Relaxed structures: Fm-3m Ag(111) on Pm-3m ScPt3(111)

4 cells of Ag(111) on 1 of ScPt3(111), with [1-10] along [10-1]; the film is strained by −2.7% and −2.7% in the plane and +2.3% along its normal. The learned potential PET-MAD placed the film on the substrate, for up to three pairs of terminations. DFT then relaxed up to 6 Å on each side of the interface, with the rest of the substrate held and the rest of the film rigid, and the same atoms of each slab alone.

The interface (Ag20Pt18Sc6), relaxed in r2SCAN+rVV10:
44
Lattice="5.6193 0 0 -2.8096 4.8664 0 0 0 38.4" pbc="T T F"
Sc 2.806 1.625 7.475
Pt -0.002 1.657 7.505
Pt -1.38 4.043 7.504
Pt 1.377 4.044 7.505
Sc -0.001 3.246 9.746
Pt 1.407 0.816 9.785
Pt 4.212 0.815 9.784
Pt 2.809 3.245 9.784
Sc 0 0 12.056
Pt 2.81 0 12.056
Pt -1.405 2.433 12.056
Pt 1.405 2.433 12.056
Pt 0 1.622 14.351
Sc 2.81 1.622 14.351
Pt -1.405 4.055 14.351
Pt 1.405 4.055 14.351
Pt 1.419 0.808 16.631
Pt 4.211 0.811 16.627
Pt 2.817 3.23 16.631
Sc 0.006 3.238 16.686
Sc 2.811 4.861 18.809
Pt 1.406 2.428 18.945
Pt 4.215 2.424 18.95
Pt 0.004 4.864 18.949
Ag 0.008 1.616 21.305
Ag 2.816 1.61 21.321
Ag -1.392 4.04 21.298
Ag 1.407 4.04 21.306
Ag 1.406 0.798 23.701
Ag 4.216 0.798 23.702
Ag 0.001 3.232 23.732
Ag 2.811 3.232 23.701
Ag 1.394 2.425 26.107
Ag 4.204 2.425 26.107
Ag -0.011 4.858 26.107
Ag 2.799 4.858 26.107
Ag -0.01 1.609 28.508
Ag 2.8 1.609 28.508
Ag -1.414 4.042 28.508
Ag 1.395 4.042 28.508
Ag 1.395 0.8 30.924
Ag 4.205 0.8 30.924
Ag -0.009 3.234 30.924
Ag 2.8 3.234 30.924

The strained slab of Fm-3m Ag(111) alone (Ag20), relaxed in r2SCAN+rVV10:
20
Lattice="5.6193 0 0 -2.8096 4.8664 0 0 0 23.04" pbc="T T F"
Ag -0.008 1.604 6.7
Ag 2.802 1.604 6.7
Ag -1.413 4.037 6.7
Ag 1.397 4.037 6.7
Ag 1.399 0.792 9.124
Ag 4.209 0.792 9.124
Ag -0.006 3.225 9.124
Ag 2.804 3.225 9.124
Ag 1.4 2.414 11.522
Ag 4.21 2.414 11.522
Ag -0.005 4.847 11.522
Ag 2.805 4.847 11.522
Ag -0.004 1.598 13.923
Ag 2.806 1.598 13.923
Ag -1.409 4.031 13.923
Ag 1.401 4.031 13.923
Ag 1.401 0.789 16.34
Ag 4.211 0.789 16.34
Ag -0.004 3.223 16.34
Ag 2.806 3.223 16.34
